Relaxed structures from a DFT study of interstitial Fe in SiC (P63mc); 4H polytype

They can include metastable forms, forms that only their symmetry keeps from distorting, and reference structures, such as a clean host or a free molecule. Many lattices were held, and may come from another functional.

A supercell with the defect (36 C, 1 Fe and 36 Si atoms, charge +2), relaxed in r2SCAN:
73
Lattice="9.228 0 0 4.614 7.9917 0 0 0 10.0714" pbc="T T T"
Si 9.23 5.328 0.003
Si 12.296 5.328 0.003
Si 10.763 7.984 0.003
C 4.679 2.701 1.84
C 7.625 2.701 1.84
C 6.152 5.252 1.84
C 0.018 0.01 1.922
C 3.058 0.01 1.922
C 1.538 2.642 1.922
C 9.229 5.328 1.896
C 12.303 5.328 1.896
C 10.766 7.99 1.896
Si 6.155 1.767 2.519
Si 3.235 1.868 2.454
Si 9.074 1.868 2.454
Si 4.608 4.447 2.519
Si 7.701 4.447 2.52
Si 10.769 4.453 2.55
Si 6.154 6.925 2.454
Si 9.241 7.1 2.55
Si 12.296 7.1 2.55
Fe 1.538 0.888 3.222
C 3.071 1.775 4.406
C 6.158 1.78 4.406
C 9.246 1.776 4.406
C 4.618 4.447 4.406
C 7.698 4.447 4.406
C 10.772 4.456 4.429
C 6.157 7.123 4.406
C 9.243 7.105 4.429
C 12.302 7.105 4.429
Si 4.625 2.671 5.038
Si 7.685 2.672 5.038
Si 6.155 5.322 5.038
Si 6.155 0.004 5.057
Si 10.769 2.714 5.085
Si 3.079 5.331 5.057
Si 9.23 5.331 5.057
Si 7.734 7.971 5.085
Si 13.804 7.972 5.085
C 0 0 6.943
C 3.077 -0.001 6.943
C 6.153 0.001 6.935
C 1.539 2.664 6.943
C 4.605 2.658 6.913
C 7.7 2.658 6.913
C 3.077 5.327 6.935
C 6.152 5.339 6.913
C 9.228 5.327 6.935
Si 6.15 3.549 7.518
Si 1.536 0.886 7.561
Si 4.615 0.883 7.563
Si 7.684 0.884 7.563
Si 3.074 3.554 7.563
Si 9.226 3.554 7.563
Si 4.608 6.211 7.563
Si 7.691 6.211 7.563
Si 10.764 6.213 7.564
C 6.146 3.547 9.399
C 1.532 0.883 9.452
C 4.606 0.881 9.459
C 7.685 0.881 9.459
C 3.068 3.546 9.459
C 9.224 3.546 9.459
C 4.607 6.213 9.459
C 7.684 6.212 9.459
C 10.76 6.21 9.456
Si 4.623 2.669 10.023
Si 7.674 2.669 10.023
Si 6.149 5.311 10.023
Si 0.006 0.003 10.064
Si 3.063 0.003 10.064
Si 1.535 2.651 10.064

A supercell with the defect (128 C, 1 Fe and 128 Si atoms, charge +2), relaxed in r2SCAN:
257
Lattice="12.304 0 0 6.152 10.6556 0 0 0 20.1428" pbc="T T T"
C 4.69 2.708 1.845
C 10.689 2.709 1.846
C 7.691 7.902 1.846
C 0.019 0.011 1.919
C 3.057 0.012 1.919
C 6.148 0 1.889
C 9.232 0.001 1.889
C 1.539 2.642 1.918
C 7.69 2.668 1.877
C 3.074 5.325 1.889
C 6.156 5.325 1.877
C 9.224 5.325 1.877
C 12.306 5.325 1.89
C 4.617 7.994 1.889
C 10.764 7.994 1.89
C 13.842 7.992 1.888
Si 6.184 1.773 2.516
Si 9.196 1.774 2.516
Si 3.24 1.871 2.456
Si 12.141 1.873 2.457
Si 7.69 4.44 2.517
Si 4.627 4.47 2.516
Si 10.754 4.471 2.517
Si 13.843 4.456 2.543
Si 6.134 7.078 2.517
Si 9.249 7.078 2.517
Si 12.309 7.107 2.522
Si 15.376 7.107 2.522
Si 7.692 9.578 2.457
Si 10.78 9.761 2.543
Si 13.843 9.763 2.522
Si 16.907 9.761 2.543
Fe 1.537 0.887 3.217
C 3.066 1.77 4.405
C 6.152 1.776 4.407
C 9.231 1.776 4.407
C 12.316 1.771 4.407
C 4.614 4.44 4.407
C 7.692 4.441 4.409
C 10.769 4.441 4.408
C 13.844 4.454 4.424
C 6.154 7.107 4.407
C 9.23 7.107 4.408
C 12.307 7.106 4.414
C 15.381 7.106 4.414
C 7.691 9.781 4.407
C 10.778 9.763 4.424
C 13.844 9.768 4.414
C 16.909 9.763 4.424
Si 6.163 0 5.05
Si 9.219 0.001 5.05
Si 4.629 2.673 5.041
Si 7.691 2.669 5.044
Si 10.752 2.674 5.041
Si 3.082 5.338 5.05
Si 6.157 5.326 5.044
Si 9.225 5.326 5.044
Si 12.3 5.338 5.05
Si 4.61 7.984 5.05
Si 7.691 7.974 5.041
Si 10.772 7.983 5.05
Si 13.843 7.993 5.047
Si 13.842 2.715 5.086
Si 9.272 10.631 5.086
Si 18.414 10.631 5.086
C -0.001 -0.001 6.941
C 3.077 -0.001 6.941
C 6.153 0.001 6.927
C 9.227 0.001 6.928
C 1.538 2.665 6.941
C 4.608 2.661 6.916
C 7.69 2.663 6.923
C 10.772 2.661 6.917
C 3.077 5.329 6.928
C 6.151 5.328 6.923
C 9.229 5.328 6.923
C 12.303 5.329 6.928
C 4.614 7.99 6.928
C 7.69 7.998 6.917
C 10.766 7.99 6.928
C 13.842 7.992 6.927
Si 1.537 0.887 7.573
Si 4.62 0.888 7.569
Si 7.689 0.887 7.565
Si 10.758 0.888 7.569
Si 3.079 3.557 7.569
Si 6.153 3.552 7.559
Si 9.225 3.552 7.559
Si 12.299 3.557 7.57
Si 4.613 6.215 7.566
Si 7.689 6.213 7.559
Si 10.765 6.215 7.566
Si 13.841 6.217 7.565
Si 6.148 8.872 7.569
Si 9.23 8.872 7.57
Si 12.305 8.878 7.565
Si 15.378 8.878 7.565
C 6.149 3.549 9.446
C 9.227 3.549 9.446
C 7.688 6.215 9.446
C 1.536 0.886 9.454
C 4.613 0.887 9.452
C 7.688 0.886 9.451
C 10.763 0.887 9.452
C 3.075 3.55 9.452
C 12.301 3.55 9.452
C 4.612 6.214 9.451
C 10.764 6.214 9.451
C 13.84 6.214 9.451
C 6.15 8.877 9.452
C 9.226 8.877 9.452
C 12.302 8.878 9.451
C 15.378 8.878 9.451
Si 1.537 2.664 10.08
Si 4.614 2.663 10.079
Si 7.689 2.662 10.075
Si 10.764 2.663 10.079
Si 6.15 5.327 10.075
Si 9.227 5.327 10.075
Si 12.303 5.328 10.079
Si 15.379 5.328 10.079
Si 7.689 7.99 10.079
Si 10.766 7.99 10.079
Si 13.841 7.991 10.079
Si 16.916 7.99 10.079
Si 6.15 10.654 10.08
Si 9.228 10.654 10.08
Si 12.304 10.654 10.079
Si 15.378 10.654 10.079
C -0.001 0 11.962
C 3.076 0 11.962
C 6.152 -0.001 11.962
C 9.228 0 11.962
C 1.538 2.664 11.962
C 4.614 2.664 11.961
C 7.69 2.664 11.959
C 10.766 2.664 11.961
C 3.076 5.328 11.962
C 6.152 5.327 11.959
C 9.228 5.327 11.959
C 12.304 5.328 11.962
C 4.613 7.991 11.962
C 7.69 7.991 11.961
C 10.766 7.991 11.962
C 13.842 7.991 11.963
Si 3.077 1.777 12.591
Si 6.153 1.776 12.59
Si 9.229 1.776 12.59
Si 12.304 1.777 12.591
Si 4.614 4.441 12.59
Si 7.691 4.44 12.589
Si 10.767 4.441 12.59
Si 13.843 4.441 12.592
Si 6.152 7.104 12.59
Si 9.229 7.104 12.59
Si 12.305 7.104 12.593
Si 15.38 7.104 12.593
Si 7.691 9.768 12.591
Si 10.767 9.768 12.592
Si 13.843 9.768 12.593
Si 16.918 9.768 12.592
C 3.078 1.777 14.485
C 6.153 1.777 14.484
C 9.231 1.777 14.484
C 12.306 1.778 14.485
C 4.615 4.441 14.484
C 7.692 4.442 14.481
C 10.769 4.441 14.484
C 13.844 4.442 14.486
C 6.154 7.106 14.484
C 9.23 7.106 14.484
C 12.306 7.105 14.487
C 15.382 7.105 14.487
C 7.692 9.77 14.485
C 10.768 9.769 14.486
C 13.844 9.769 14.487
C 16.92 9.769 14.486
Si 0.001 0.001 15.102
Si 3.077 0.001 15.102
Si 6.153 0.001 15.104
Si 9.229 0.001 15.104
Si 1.539 2.665 15.102
Si 4.615 2.665 15.102
Si 7.691 2.664 15.098
Si 10.767 2.665 15.102
Si 3.077 5.329 15.104
Si 6.152 5.329 15.098
Si 9.23 5.329 15.098
Si 12.305 5.329 15.104
Si 4.615 7.993 15.104
Si 7.691 7.993 15.102
Si 10.767 7.993 15.104
Si 13.843 7.993 15.106
C 0 0 16.996
C 3.076 0 16.996
C 6.152 0 16.997
C 9.229 0 16.997
C 1.538 2.664 16.996
C 4.613 2.664 16.997
C 7.69 2.662 16.987
C 10.767 2.664 16.997
C 3.076 5.328 16.997
C 6.15 5.329 16.987
C 9.23 5.329 16.987
C 12.305 5.328 16.997
C 4.614 7.992 16.997
C 7.69 7.993 16.997
C 10.766 7.992 16.997
C 13.842 7.992 16.997
Si 1.537 0.887 17.61
Si 4.614 0.885 17.617
Si 7.689 0.887 17.618
Si 10.765 0.886 17.617
Si 3.074 3.553 17.617
Si 6.155 3.554 17.605
Si 9.223 3.554 17.605
Si 12.305 3.553 17.617
Si 4.613 6.215 17.618
Si 7.689 6.21 17.605
Si 10.766 6.215 17.618
Si 13.841 6.216 17.621
Si 6.15 8.88 17.617
Si 9.229 8.88 17.617
Si 12.304 8.879 17.621
Si 15.379 8.879 17.621
C 1.536 0.886 19.516
C 4.61 0.885 19.525
C 7.688 0.886 19.519
C 10.767 0.886 19.526
C 3.072 3.549 19.525
C 12.304 3.549 19.525
C 6.159 3.555 19.5
C 9.217 3.555 19.5
C 4.612 6.214 19.519
C 7.688 6.204 19.5
C 10.765 6.214 19.52
C 13.84 6.214 19.52
C 6.151 8.88 19.526
C 9.226 8.88 19.525
C 12.302 8.878 19.52
C 15.378 8.878 19.521
Si 0.008 0.004 20.127
Si 3.066 0.004 20.126
Si 1.537 2.653 20.126
Si 4.631 2.674 20.096
Si 7.689 2.663 20.125
Si 10.747 2.674 20.097
Si 6.151 5.327 20.125
Si 9.227 5.327 20.125
Si 12.305 5.331 20.137
Si 15.377 5.331 20.137
Si 7.689 7.97 20.097
Si 10.769 7.991 20.137
Si 13.841 7.991 20.138
Si 16.913 7.991 20.137
Si 12.305 10.651 20.137
Si 15.377 10.651 20.137

A supercell with the defect (36 C, 1 Fe and 36 Si atoms, charge +2), relaxed in HSE06 with r2SCAN's correction to the forces for the k-mesh:
73
Lattice="9.2062 0 0 4.6031 7.9728 0 0 0 10.0483" pbc="T T T"
Si 9.208 5.316 0.002
Si 12.267 5.316 0.003
Si 10.737 7.965 0.002
C 4.671 2.696 1.834
C 7.604 2.696 1.834
C 6.138 5.236 1.834
C 0.022 0.012 1.923
C 3.047 0.012 1.922
C 1.534 2.631 1.922
C 9.207 5.315 1.891
C 12.274 5.315 1.891
C 10.741 7.971 1.891
Si 3.231 1.865 2.448
Si 9.049 1.867 2.447
Si 6.14 6.904 2.447
Si 6.14 1.763 2.514
Si 4.596 4.436 2.514
Si 7.683 4.437 2.514
Si 10.743 4.441 2.543
Si 9.217 7.084 2.543
Si 12.269 7.084 2.543
Fe 1.534 0.886 3.215
C 3.062 1.77 4.391
C 6.143 1.776 4.396
C 9.225 1.771 4.391
C 4.608 4.436 4.396
C 7.68 4.436 4.396
C 10.747 4.445 4.418
C 6.143 7.107 4.391
C 9.221 7.088 4.418
C 12.272 7.088 4.418
Si 6.14 0.004 5.045
Si 4.612 2.664 5.025
Si 7.669 2.664 5.025
Si 3.072 5.318 5.045
Si 6.14 5.312 5.025
Si 9.209 5.318 5.045
Si 10.743 2.709 5.074
Si 7.716 7.952 5.074
Si 13.77 7.952 5.074
C 0.001 0 6.928
C 3.069 0 6.928
C 6.138 0.001 6.92
C 1.535 2.657 6.928
C 4.594 2.651 6.897
C 7.683 2.652 6.897
C 3.07 5.315 6.92
C 6.138 5.326 6.898
C 9.206 5.314 6.919
Si 1.532 0.883 7.546
Si 4.605 0.881 7.547
Si 7.666 0.882 7.547
Si 3.067 3.545 7.547
Si 6.135 3.541 7.499
Si 9.204 3.545 7.546
Si 4.597 6.197 7.547
Si 7.673 6.196 7.547
Si 10.738 6.199 7.547
C 1.528 0.881 9.433
C 4.595 0.878 9.438
C 7.667 0.878 9.438
C 3.06 3.538 9.438
C 6.131 3.538 9.375
C 9.203 3.538 9.438
C 4.596 6.199 9.438
C 7.666 6.198 9.438
C 10.734 6.196 9.434
Si 0.006 0.004 10.044
Si 3.056 0.003 10.044
Si 1.531 2.645 10.044
Si 4.613 2.663 9.998
Si 7.655 2.663 9.998
Si 6.134 5.297 9.998

A supercell with the defect (36 C, 1 Fe and 36 Si atoms, charge +2), relaxed in PBEsol with r2SCAN's correction to the forces for the k-mesh:
73
Lattice="9.2371 0 0 4.6185 7.9995 0 0 0 10.0796" pbc="T T T"
Si 9.239 5.334 0.003
Si 12.307 5.334 0.003
Si 10.773 7.991 0.003
C 4.688 2.707 1.836
C 7.628 2.706 1.836
C 6.159 5.252 1.837
C 0.024 0.014 1.932
C 3.055 0.014 1.933
C 1.54 2.637 1.933
C 9.239 5.334 1.897
C 12.314 5.333 1.897
C 10.776 7.997 1.897
Si 6.161 1.768 2.521
Si 3.242 1.871 2.458
Si 9.08 1.871 2.459
Si 4.611 4.451 2.521
Si 7.71 4.452 2.521
Si 6.159 6.928 2.459
Si 10.779 4.455 2.554
Si 9.248 7.107 2.554
Si 12.31 7.107 2.554
Fe 1.54 0.889 3.23
C 3.074 1.776 4.404
C 6.165 1.781 4.409
C 9.256 1.777 4.405
C 4.623 4.452 4.409
C 7.705 4.451 4.41
C 10.783 4.461 4.433
C 6.163 7.132 4.405
C 9.252 7.111 4.433
C 12.313 7.111 4.433
Si 4.628 2.673 5.039
Si 7.695 2.674 5.039
Si 6.161 5.33 5.039
Si 6.161 0.004 5.062
Si 10.78 2.715 5.085
Si 3.083 5.336 5.062
Si 9.239 5.336 5.062
Si 7.739 7.981 5.085
Si 13.819 7.981 5.085
C 0.001 0 6.948
C 3.079 0 6.948
C 6.159 0.001 6.942
C 1.541 2.665 6.948
C 4.608 2.659 6.918
C 7.71 2.66 6.918
C 3.081 5.332 6.942
C 6.158 5.346 6.917
C 9.237 5.332 6.942
Si 6.156 3.553 7.518
Si 1.537 0.886 7.568
Si 4.619 0.883 7.57
Si 7.693 0.884 7.57
Si 3.076 3.556 7.569
Si 9.237 3.556 7.57
Si 4.613 6.219 7.57
Si 7.699 6.218 7.57
Si 10.775 6.219 7.571
C 6.152 3.55 9.4
C 1.532 0.883 9.461
C 4.609 0.88 9.468
C 7.693 0.881 9.468
C 3.069 3.55 9.468
C 9.235 3.549 9.469
C 4.61 6.22 9.468
C 7.692 6.22 9.468
C 10.77 6.216 9.463
Si 4.628 2.672 10.028
Si 7.681 2.672 10.028
Si 6.154 5.316 10.028
Si 0.007 0.004 10.078
Si 3.064 0.004 10.078
Si 1.536 2.651 10.078
